Relaxed structures: P2/c MgWO4(110) on Pm-3m BaSnO3(110)

2 cells of MgWO4(110) on 3 of BaSnO3(110), with [1-10] along [1-11]; the film is strained by +2.9% and −2.5% in the plane and +0.5% along its normal. The learned potential PET-MAD placed the film on the substrate, for up to three pairs of terminations. DFT then relaxed up to 6 Å on each side of the interface, with the rest of the substrate held and the rest of the film rigid, and the same atoms of each slab alone.

The interface (21 Ba, 24 Mg, 159 O, 21 Sn and 24 W atoms), relaxed in r2SCAN+rVV10:
249
Lattice="4.1233 5.8312 0 -8.2465 5.8312 0 0 0 56" pbc="T T F"
O -6.184 4.471 6.729
O -2.061 4.47 6.729
O 2.063 4.471 6.729
Ba -4.122 5.684 7.738
Ba 0.001 5.684 7.738
Ba -4.122 11.515 7.738
O 0.001 2.621 7.881
O -4.122 8.452 7.881
O 0.001 8.452 7.881
Sn -2.06 2.974 7.979
Sn 2.063 2.974 7.979
Sn -2.06 8.805 7.979
O -6.185 7.136 9.177
O -2.061 7.136 9.177
O 2.062 7.136 9.177
O -2.065 4.23 9.55
O 2.058 4.23 9.55
O -2.065 10.061 9.55
O -0.001 0.017 10.809
Sn -6.185 5.826 10.813
O -4.124 5.848 10.809
Sn -2.062 5.826 10.813
O -0.001 5.848 10.809
Sn 2.061 5.826 10.813
Ba -0.002 2.889 10.859
Ba -4.126 8.72 10.859
Ba -0.003 8.72 10.859
O -2.062 1.458 12.282
O -6.185 4.373 12.282
O -2.062 4.373 12.282
O 2.062 4.373 12.282
O -6.185 7.289 12.282
O -2.062 7.289 12.282
Ba 0 0 13.739
O -4.123 2.916 13.739
Sn -2.062 2.916 13.739
O 0 2.916 13.739
Sn 2.062 2.916 13.739
Ba -4.123 5.831 13.739
Ba 0 5.831 13.739
O -4.123 8.747 13.739
Sn -2.062 8.747 13.739
O -2.062 1.458 15.197
O -6.185 4.373 15.197
O -2.062 4.373 15.197
O 2.062 4.373 15.197
O -6.185 7.289 15.197
O -2.062 7.289 15.197
O 0 0 16.655
Ba -4.123 2.916 16.655
Ba 0 2.916 16.655
Sn -6.185 5.831 16.655
O -4.123 5.831 16.655
Sn -2.062 5.831 16.655
O 0 5.831 16.655
Sn 2.062 5.831 16.655
Ba -4.123 8.747 16.655
O -2.062 1.458 18.113
O -6.185 4.373 18.113
O -2.062 4.373 18.113
O 2.062 4.373 18.113
O -6.185 7.289 18.113
O -2.062 7.289 18.113
Ba 0 0 19.571
O -4.123 2.916 19.571
Sn -2.062 2.916 19.571
O 0 2.916 19.571
Sn 2.062 2.916 19.571
Ba -4.123 5.831 19.571
Ba 0 5.831 19.571
O -4.123 8.747 19.571
Sn -2.062 8.747 19.571
O -2.062 1.458 21.028
O -6.185 4.373 21.028
O -2.062 4.373 21.028
O 2.062 4.373 21.028
O -6.185 7.289 21.028
O -2.062 7.289 21.028
Ba -4.111 8.722 22.433
O 0.007 0.02 22.482
Ba 0.008 2.93 22.462
Sn -6.169 5.842 22.47
O -4.114 5.835 22.471
Sn -2.064 5.801 22.549
O -0.012 5.786 22.487
Sn 2.057 5.835 22.462
Ba -0.033 8.7 22.499
O 2.075 4.322 23.765
O -6.171 7.313 23.881
O -2.271 4.202 23.953
O -6.1 4.388 23.993
O -1.956 7.184 24.081
O 1.967 7.213 24.056
O -4.086 8.465 25.107
O 0.039 2.913 25.214
Ba 0.118 0.167 25.273
Sn -6.085 8.867 25.308
Ba -4.164 5.817 25.375
Sn -1.99 2.824 25.498
Ba 0.196 5.72 25.521
Sn -2.203 8.863 25.516
O -0.329 8.425 26.011
O 2.554 4.598 26.461
O -1.987 4.557 26.587
O -6.094 7.303 26.656
O -2.574 10.16 27.048
O -2.283 1.734 27.175
O -3.054 6.54 27.715
O 0.809 3.376 27.842
Mg -0.05 7.852 28.028
Mg -4.434 10.461 28.02
O 0.191 0.768 28.328
O -3.943 3.996 28.385
W -2.385 4.848 28.366
O -0.418 5.792 28.366
W -6.579 7.601 28.402
O -4.671 8.594 28.494
Mg -1.502 1.546 29.194
O -1.326 3.601 29.238
O 2.163 5.371 29.203
O -5.387 6.408 29.234
O -1.917 8.324 29.191
Mg -5.692 4.453 29.28
W 0.613 4.553 29.4
W -3.492 7.535 29.435
O -2.73 5.811 30.03
O 0.736 7.704 30.028
O 1.369 2.8 30.064
O -3.437 10.544 30.064
O 0.062 5.004 31.049
O -4.033 7.943 31.091
O -0.589 1.104 31.162
O -4.706 4.028 31.173
W 0.189 8.216 31.661
W -3.955 11.123 31.676
Mg -1.864 5.327 31.818
Mg -5.991 8.236 31.828
O -1.347 7.326 31.931
O -2.129 3.338 32.004
O 2.754 4.409 31.951
O -6.256 6.245 31.995
O 0.512 3.012 32.798
O -3.612 5.928 32.798
O 1.255 7 32.761
O -2.868 9.915 32.761
Mg 1.033 5.003 32.983
Mg -3.09 7.918 32.983
W -1.033 2.125 33.051
W -5.156 5.041 33.051
O -0.287 0.467 33.547
O -4.41 3.383 33.547
O -0.951 5.303 33.669
O -5.074 8.219 33.669
O -1.559 2.639 34.676
O -5.682 5.555 34.676
O 1.901 4.559 34.799
O -2.223 7.474 34.799
W -1.475 5.817 35.296
W -5.598 8.732 35.296
Mg -3.543 2.938 35.362
Mg -7.666 5.853 35.362
O 1.104 2.014 35.548
O -3.019 4.93 35.548
O 0.361 6.772 35.584
O -3.762 9.688 35.584
O -0.395 4.628 36.372
O 2.985 6.472 36.409
O -4.518 7.544 36.372
O -1.138 9.387 36.409
Mg -0.617 2.631 36.594
Mg -4.74 5.547 36.594
W 1.44 5.585 36.661
W -2.683 8.501 36.661
O 2.186 3.927 37.157
O -1.937 6.843 37.157
O -2.601 2.932 37.28
O -6.724 5.847 37.28
O 0.914 6.099 38.287
O -3.209 9.015 38.287
O 0.25 2.187 38.409
O -3.873 5.103 38.409
W -3.125 3.445 38.906
W -7.248 6.361 38.906
Mg -1.07 6.398 38.973
Mg -5.193 9.313 38.973
O -1.289 4.401 39.194
O 3.577 5.474 39.158
O -5.412 7.316 39.194
O -0.546 8.39 39.158
O -2.045 2.257 39.982
O 1.335 4.1 40.019
O -6.168 5.173 39.982
O -2.789 7.016 40.019
Mg 1.856 6.091 40.204
Mg -2.267 9.007 40.204
W -0.21 3.213 40.272
W -4.333 6.129 40.272
O 0.536 1.556 40.768
O -3.587 4.471 40.768
O -0.128 6.391 40.891
O -4.251 9.307 40.891
O -0.736 3.728 41.898
O -4.859 6.643 41.898
O 2.723 5.647 42.02
O -1.4 8.563 42.02
W -0.652 6.905 42.517
W -4.775 9.82 42.517
Mg -2.72 4.026 42.584
Mg -6.843 6.942 42.584
O 1.927 3.102 42.769
O -2.197 6.018 42.769
O 1.184 7.86 42.805
O -2.939 10.776 42.805
O -0.304 1.695 43.639
O -4.427 4.611 43.639
O 0.438 5.705 43.57
O -3.685 8.62 43.57
Mg 0.221 3.703 43.848
Mg -3.903 6.618 43.848
W 2.261 6.67 43.854
W -1.862 9.585 43.854
O 3.017 5.005 44.349
O -1.106 7.921 44.349
O -1.698 3.988 44.57
O -5.821 6.904 44.57
O 1.723 7.166 45.489
O -2.401 10.082 45.489
O 1.161 3.226 45.588
O -2.962 6.141 45.588
Mg -0.349 7.468 46.13
Mg -4.472 10.383 46.13
W -2.181 4.59 46.197
W -6.305 7.505 46.197
O -3.665 3.517 46.498
O -7.788 6.432 46.498
O -0.445 5.528 46.569
O -4.568 8.444 46.569
Mg -1.237 1.356 47.135
Mg -5.36 4.272 47.135
O -1.101 3.315 47.301
O 2.243 5.274 47.338
O -5.225 6.231 47.301
O -1.88 8.189 47.338
W 0.684 4.3 47.731
W -3.439 7.216 47.731
O 1.374 2.641 48.012
O -2.75 5.557 48.012
O 0.309 4.891 49.273
O -3.814 7.807 49.273

The strained slab of P2/c MgWO4(110) alone (24 Mg, 96 O and 24 W atoms), relaxed in r2SCAN+rVV10:
144
Lattice="4.1233 5.8312 0 -8.2465 5.8312 0 0 0 36" pbc="T T F"
O -1.968 4.136 6.517
O -6.091 7.051 6.517
O 1.074 3.466 7.766
O -3.049 6.382 7.766
W -2.355 4.723 8.057
W -6.478 7.639 8.057
O 0.215 0.831 8.444
O -3.909 3.747 8.444
O -0.569 5.702 8.487
O -4.692 8.618 8.487
Mg -0.437 7.665 8.629
Mg -4.561 10.581 8.629
O -1.226 3.482 9.217
O -5.35 6.398 9.217
O 1.993 5.495 9.285
O -2.131 8.41 9.285
W 0.508 4.417 9.578
W -3.615 7.333 9.578
Mg -1.328 1.543 9.655
Mg -5.452 4.458 9.655
O 1.292 2.865 10.189
O -2.831 5.781 10.189
O 0.727 7.675 10.291
O -3.396 10.59 10.291
O 0.027 5.019 11.207
O -4.097 7.934 11.207
O -0.563 1.089 11.431
O -4.686 4.005 11.431
Mg -1.892 5.303 11.928
Mg -6.015 8.219 11.928
W 0.192 8.171 11.927
W -3.931 11.086 11.927
O 2.759 4.397 12.146
O -1.365 7.313 12.146
O -2.106 3.306 12.21
O -6.229 6.222 12.21
O 0.525 2.991 13.016
O -3.598 5.906 13.016
O 1.269 6.979 12.979
O -2.854 9.894 12.979
Mg 1.047 4.982 13.201
Mg -3.077 7.897 13.201
W -1.02 2.104 13.269
W -5.143 5.02 13.269
O -0.273 0.446 13.764
O -4.397 3.362 13.764
O -0.937 5.282 13.887
O -5.061 8.197 13.887
O -1.546 2.618 14.894
O -5.669 5.534 14.894
O 1.914 4.538 15.017
O -2.209 7.453 15.017
W -1.461 5.795 15.514
W -5.584 8.711 15.514
Mg -3.529 2.917 15.58
Mg -7.652 5.832 15.58
O 1.117 1.993 15.766
O -3.006 4.909 15.766
O 0.375 6.751 15.802
O -3.748 9.667 15.802
O -0.381 4.607 16.59
O 2.998 6.45 16.627
O -4.504 7.523 16.59
O -1.125 9.366 16.627
Mg -0.603 2.61 16.812
Mg -4.727 5.526 16.812
W 1.454 5.564 16.879
W -2.67 8.479 16.879
O 2.2 3.906 17.375
O -1.923 6.822 17.375
O -2.587 2.91 17.498
O -6.711 5.826 17.498
O 0.928 6.078 18.505
O -3.196 8.993 18.505
O 0.264 2.166 18.627
O -3.859 5.082 18.627
W -3.111 3.424 19.124
W -7.235 6.34 19.124
Mg -1.056 6.376 19.191
Mg -5.179 9.292 19.191
O -1.275 4.38 19.412
O 3.59 5.453 19.376
O -5.398 7.295 19.412
O -0.533 8.368 19.376
O -2.031 2.236 20.2
O 1.348 4.079 20.237
O -6.155 5.151 20.2
O -2.775 6.995 20.237
Mg 1.87 6.07 20.422
Mg -2.254 8.985 20.422
W -0.197 3.192 20.49
W -4.32 6.108 20.49
O 0.55 1.534 20.986
O -3.574 4.45 20.986
O -0.114 6.37 21.108
O -4.238 9.286 21.108
O -0.723 3.706 22.116
O -4.846 6.622 22.116
O 2.737 5.626 22.238
O -1.386 8.541 22.238
W -0.638 6.884 22.735
W -4.762 9.799 22.735
Mg -2.706 4.005 22.802
Mg -6.83 6.92 22.802
O 1.94 3.081 22.987
O -2.183 5.997 22.987
O 1.198 7.839 23.023
O -2.925 10.755 23.023
O 0.452 5.684 23.788
O -3.672 8.599 23.788
O -0.29 1.674 23.857
O -4.414 4.59 23.857
Mg 0.234 3.682 24.066
Mg -3.889 6.597 24.066
W 2.275 6.649 24.072
W -1.848 9.564 24.072
O 3.031 4.984 24.567
O -1.093 7.9 24.567
O -1.684 3.967 24.788
O -5.807 6.883 24.788
O 1.736 7.145 25.707
O -2.387 10.06 25.707
O 1.175 3.205 25.806
O -2.948 6.12 25.806
Mg -0.335 7.446 26.348
Mg -4.458 10.362 26.348
W -2.168 4.569 26.415
W -6.291 7.484 26.415
O -3.651 3.495 26.716
O -7.775 6.411 26.716
O -0.431 5.507 26.787
O -4.554 8.422 26.787
Mg -1.224 1.335 27.353
Mg -5.347 4.25 27.353
O -1.088 3.294 27.519
O -5.211 6.21 27.519
O 2.256 5.253 27.556
O -1.867 8.168 27.556
W 0.697 4.279 27.949
W -3.426 7.195 27.949
O 1.387 2.62 28.23
O -2.736 5.536 28.23
O 0.323 4.87 29.491
O -3.801 7.786 29.491

The interface (21 Ba, 24 Mg, 159 O, 21 Sn and 24 W atoms), relaxed in r2SCAN+rVV10:
249
Lattice="4.1233 5.8312 0 -8.2465 5.8312 0 0 0 56" pbc="T T F"
O -6.184 4.471 6.704
O -2.061 4.47 6.704
O 2.063 4.471 6.704
Ba -4.122 5.684 7.712
Ba 0.001 5.684 7.712
Ba -4.122 11.515 7.712
O 0.001 2.621 7.856
O -4.122 8.452 7.856
O 0.001 8.452 7.856
Sn -2.06 2.974 7.953
Sn 2.063 2.974 7.953
Sn -2.06 8.805 7.953
O -6.185 7.136 9.152
O -2.061 7.136 9.152
O 2.062 7.136 9.152
O -2.065 4.23 9.524
O 2.058 4.23 9.524
O -2.065 10.061 9.524
O -0.001 0.017 10.783
Ba -0.002 2.889 10.834
Sn -6.185 5.826 10.787
O -4.124 5.848 10.783
Sn -2.062 5.826 10.787
O -0.001 5.848 10.783
Sn 2.061 5.826 10.787
Ba -4.126 8.72 10.834
Ba -0.003 8.72 10.834
O -2.062 1.458 12.256
O -6.185 4.373 12.256
O -2.062 4.373 12.256
O 2.062 4.373 12.256
O -6.185 7.289 12.256
O -2.062 7.289 12.256
Ba 0 0 13.714
O -4.123 2.916 13.714
Sn -2.062 2.916 13.714
O 0 2.916 13.714
Sn 2.062 2.916 13.714
Ba -4.123 5.831 13.714
Ba 0 5.831 13.714
O -4.123 8.747 13.714
Sn -2.062 8.747 13.714
O -2.062 1.458 15.172
O -6.185 4.373 15.172
O -2.062 4.373 15.172
O 2.062 4.373 15.172
O -6.185 7.289 15.172
O -2.062 7.289 15.172
O 0 0 16.63
Ba -4.123 2.916 16.63
Ba 0 2.916 16.63
Sn -6.185 5.831 16.63
O -4.123 5.831 16.63
Sn -2.062 5.831 16.63
O 0 5.831 16.63
Sn 2.062 5.831 16.63
Ba -4.123 8.747 16.63
O -2.062 1.458 18.087
O -6.185 4.373 18.087
O -2.062 4.373 18.087
O 2.062 4.373 18.087
O -6.185 7.289 18.087
O -2.062 7.289 18.087
Ba 0 0 19.545
O -4.123 2.916 19.545
Sn -2.062 2.916 19.545
O 0 2.916 19.545
Sn 2.062 2.916 19.545
Ba -4.123 5.831 19.545
Ba 0 5.831 19.545
O -4.123 8.747 19.545
Sn -2.062 8.747 19.545
O -2.062 1.458 21.003
O -6.185 4.373 21.003
O -2.062 4.373 21.003
O 2.062 4.373 21.003
O -6.185 7.289 21.003
O -2.062 7.289 21.003
Ba -4.153 8.744 22.43
Ba 0.007 8.725 22.434
O 0.005 0.017 22.454
Ba 0.014 2.909 22.481
O -4.112 5.836 22.479
Sn -2.058 5.813 22.475
O -0.01 5.849 22.471
Sn 2.067 5.819 22.461
Sn -6.186 5.851 22.453
O 2.036 4.263 23.743
O -2.029 10.177 23.821
O -2.083 4.303 23.904
O -6.195 7.248 23.985
O 2.08 7.2 23.998
O -2.042 7.141 24.091
O -4.111 8.517 25.165
O -0.063 8.639 25.298
Sn -2.11 8.803 25.279
Sn -2.11 2.843 25.378
O 0.057 2.919 25.422
Sn 2.129 3.027 25.382
Ba -4.134 5.692 25.368
Ba -0.002 5.745 25.445
Ba -8.127 5.958 25.424
O 2.317 4.699 26.43
O -2.24 10.159 26.691
O -2.009 4.34 26.759
O -6.029 7.248 26.981
O -1.915 1.79 27.129
O -3.472 7.803 27.954
O 0.289 4.688 28.052
Mg 2 5.79 28.066
W -0.997 3.483 28.21
W -4.967 7 28.434
Mg -2.988 9.674 28.389
O -4.558 5.299 28.632
O -0.068 2.083 28.845
O -0.919 7.073 28.853
O -4.913 10.139 28.979
O -1.825 4.109 29.649
O -5.659 7.498 29.996
O 2.028 6.279 30.071
O -2.102 9.228 30.071
W -1.381 7.496 30.446
Mg -3.551 4.671 30.497
Mg 0.646 1.756 30.672
W 2.734 4.623 30.672
O -2.984 6.655 30.684
O 1.155 3.786 30.831
O -3.725 2.672 30.869
O -7.742 5.584 30.878
O -0.298 6.287 31.526
O -1.09 2.368 31.662
O -5.139 5.279 31.658
O -4.408 9.256 31.658
Mg -0.565 4.338 31.86
Mg -4.623 7.26 31.869
W 1.485 7.319 31.885
W -2.545 10.205 31.94
O 2.306 5.649 32.416
O -1.853 8.543 32.424
O -2.505 4.656 32.531
O -6.612 7.553 32.551
O 1.011 7.822 33.539
O -3.113 10.738 33.539
O 0.347 3.91 33.662
O -3.776 6.826 33.662
W 1.095 2.252 34.159
W -3.029 5.168 34.159
Mg 3.15 5.205 34.225
Mg -0.973 8.12 34.225
O -0.45 1.366 34.411
O -4.573 4.281 34.411
O -1.192 6.124 34.447
O -5.316 9.039 34.447
O -1.948 3.98 35.235
O -6.072 6.895 35.235
O 1.431 5.823 35.272
O -2.692 8.739 35.272
Mg -2.171 1.983 35.457
Mg -6.294 4.898 35.457
W -0.114 4.936 35.525
W -4.237 7.852 35.525
O 0.632 3.278 36.021
O -3.491 6.194 36.021
O -0.032 8.114 36.143
O -4.155 11.03 36.143
O -0.64 5.45 37.15
O -4.763 8.366 37.15
O -1.303 1.539 37.273
O -5.427 4.454 37.273
Mg 1.5 2.833 37.836
Mg -2.623 5.749 37.836
W 3.568 5.712 37.77
W -0.555 8.628 37.77
O 2.023 4.825 38.022
O -2.1 7.741 38.022
O -2.842 3.752 38.058
O -6.966 6.668 38.058
O 0.525 7.439 38.846
O -3.599 10.355 38.846
O -0.219 3.451 38.883
O -4.342 6.367 38.883
W -1.764 2.565 39.136
Mg 0.302 5.442 39.068
W -5.887 5.48 39.136
Mg -3.821 8.358 39.068
O -1.018 0.907 39.631
O -5.141 3.822 39.631
O -1.682 5.743 39.754
O -5.805 8.658 39.754
O -2.29 3.079 40.761
O -6.413 5.994 40.761
O 1.17 4.998 40.883
O -2.953 7.914 40.883
Mg -0.15 0.462 41.447
W 1.918 3.34 41.381
Mg -4.274 3.377 41.447
W -2.206 6.256 41.381
O 0.373 2.454 41.633
O -3.75 5.369 41.633
O -0.369 7.212 41.669
O -4.493 10.127 41.669
O -1.126 5.068 42.456
O 2.254 6.911 42.494
O -5.249 7.983 42.456
O -1.869 9.827 42.494
Mg -1.348 3.071 42.679
Mg -5.471 5.986 42.679
W 0.709 6.024 42.746
W -3.414 8.94 42.746
O 1.455 4.367 43.242
O -2.668 7.282 43.242
O -3.332 3.371 43.365
O -7.455 6.287 43.365
O 0.149 6.569 44.348
O -3.974 9.485 44.348
O -0.477 2.638 44.509
O -4.6 5.554 44.509
W 0.288 0.995 44.986
W -3.835 3.91 44.986
Mg 2.314 3.953 45.078
Mg -1.809 6.868 45.078
O 2.848 5.979 45.247
O -1.276 8.895 45.247
O -2.033 4.871 45.335
O -6.156 7.787 45.335
O -2.75 2.694 46.047
O -6.873 5.61 46.047
O 0.59 4.535 46.086
O -3.534 7.451 46.086
Mg 1.043 6.553 46.228
Mg -3.08 9.469 46.228
W -0.937 3.635 46.389
W -5.06 6.551 46.389
O -0.13 2.001 46.923
O -4.253 4.916 46.923
O -0.837 6.964 46.953
O -4.96 9.879 46.953
O -1.427 4.092 48.015
O -5.55 7.008 48.015
O 1.592 6.068 48.074
O -2.531 8.984 48.074
W 2.731 4.802 48.483
W -1.392 7.717 48.483
Mg 0.904 1.679 48.644
Mg -3.219 4.595 48.644
O -0.052 8.666 49.23
O -4.175 11.581 49.23
O 1.812 3.489 49.302
O -2.312 6.405 49.302

The strained slab of P2/c MgWO4(110) alone (24 Mg, 96 O and 24 W atoms), relaxed in r2SCAN+rVV10:
144
Lattice="4.1233 5.8312 0 -8.2465 5.8312 0 0 0 35.84" pbc="T T F"
O -0.014 4.778 7.048
O -4.138 7.694 7.048
O -2.268 2.527 7.128
O -6.391 5.443 7.128
Mg 0.91 6.59 7.717
Mg -3.213 9.505 7.717
W -0.927 3.47 7.884
W -5.051 6.386 7.884
O 0.211 2.205 8.303
O -3.912 5.12 8.303
O -0.878 7.092 8.371
O -5.002 10.008 8.371
O -1.477 4.223 9.414
O -5.601 7.138 9.414
O 1.944 6.274 9.46
O -2.179 9.189 9.46
W 2.747 4.632 9.996
W -1.376 7.548 9.996
Mg 0.767 1.717 10.144
Mg -3.356 4.633 10.144
O -3.677 2.663 10.328
O 1.219 3.735 10.286
O -7.8 5.579 10.328
O -2.904 6.65 10.287
O -1.032 2.291 11.131
O -5.155 5.206 11.132
O -0.286 6.315 11.051
O -4.409 9.23 11.051
Mg -0.502 4.318 11.299
Mg -4.625 7.233 11.299
W 1.525 7.281 11.385
W -2.599 10.196 11.385
O 2.286 5.629 11.864
O -1.837 8.545 11.864
O -2.461 4.614 12.028
O -6.584 7.53 12.028
O 1.018 7.814 13.009
O -3.105 10.73 13.009
O 0.355 3.902 13.132
O -3.769 6.818 13.132
W 1.103 2.244 13.629
W -3.021 5.16 13.629
Mg 3.158 5.197 13.695
Mg -0.965 8.113 13.695
O -0.442 1.358 13.88
O -4.565 4.274 13.88
O -1.184 6.116 13.917
O -5.308 9.031 13.917
O -1.941 3.972 14.704
O 1.439 5.815 14.742
O -6.064 6.888 14.704
O -2.684 8.731 14.742
Mg -2.163 1.975 14.927
Mg -6.286 4.89 14.927
W -0.106 4.928 14.994
W -4.229 7.844 14.994
O 0.64 3.271 15.49
O -3.483 6.186 15.49
O -0.024 8.106 15.613
O -4.147 11.022 15.613
O -0.632 5.443 16.62
O -4.755 8.358 16.62
O -1.295 1.531 16.742
O -5.419 4.447 16.742
W 3.576 5.704 17.239
W -0.548 8.62 17.239
Mg 1.508 2.826 17.306
Mg -2.616 5.741 17.306
O -2.835 3.744 17.527
O 2.031 4.817 17.491
O -6.958 6.66 17.527
O -2.092 7.733 17.491
O 0.532 7.432 18.315
O -3.591 10.347 18.315
O -0.211 3.444 18.352
O -4.335 6.359 18.352
Mg 0.31 5.434 18.537
Mg -3.813 8.35 18.537
W -1.756 2.557 18.605
W -5.879 5.473 18.605
O -1.01 0.899 19.101
O -5.133 3.815 19.101
O -1.674 5.735 19.224
O -5.797 8.65 19.224
O -2.282 3.071 20.23
O -6.405 5.987 20.23
O 1.178 4.991 20.353
O -2.946 7.906 20.353
Mg -0.142 0.454 20.916
W 1.925 3.333 20.85
Mg -4.266 3.37 20.916
W -2.198 6.248 20.85
O 0.381 2.446 21.102
O -3.742 5.362 21.102
O -0.362 7.204 21.138
O -4.485 10.12 21.138
O -1.118 5.06 21.926
O -5.241 7.976 21.926
O 2.262 6.903 21.963
O -1.861 9.819 21.963
Mg -1.34 3.063 22.148
Mg -5.463 5.979 22.148
W 0.717 6.016 22.216
W -3.406 8.932 22.216
O 1.463 4.359 22.712
O -2.66 7.274 22.712
O -3.324 3.363 22.834
O -7.447 6.279 22.834
O 0.157 6.562 23.817
O -3.966 9.477 23.817
O -0.469 2.631 23.979
O -4.592 5.546 23.979
W 0.296 0.987 24.456
W -3.827 3.903 24.456
Mg 2.322 3.945 24.547
Mg -1.802 6.86 24.547
O 2.855 5.972 24.716
O -1.268 8.887 24.716
O -2.025 4.863 24.805
O -6.148 7.779 24.805
O -2.742 2.686 25.517
O -6.866 5.602 25.517
O 0.598 4.527 25.555
O -3.526 7.443 25.555
Mg 1.051 6.545 25.698
Mg -3.072 9.461 25.698
W -0.929 3.627 25.859
W -5.052 6.543 25.859
O -0.122 1.993 26.392
O -4.245 4.909 26.392
O -0.829 6.956 26.423
O -4.952 9.871 26.423
O -1.419 4.084 27.484
O 1.6 6.061 27.544
O -5.542 7 27.484
O -2.524 8.976 27.544
W 2.739 4.794 27.953
W -1.384 7.71 27.953
Mg 0.912 1.672 28.113
Mg -3.211 4.587 28.113
O -0.044 8.658 28.7
O -4.168 11.574 28.7
O 1.819 3.481 28.772
O -2.304 6.397 28.772
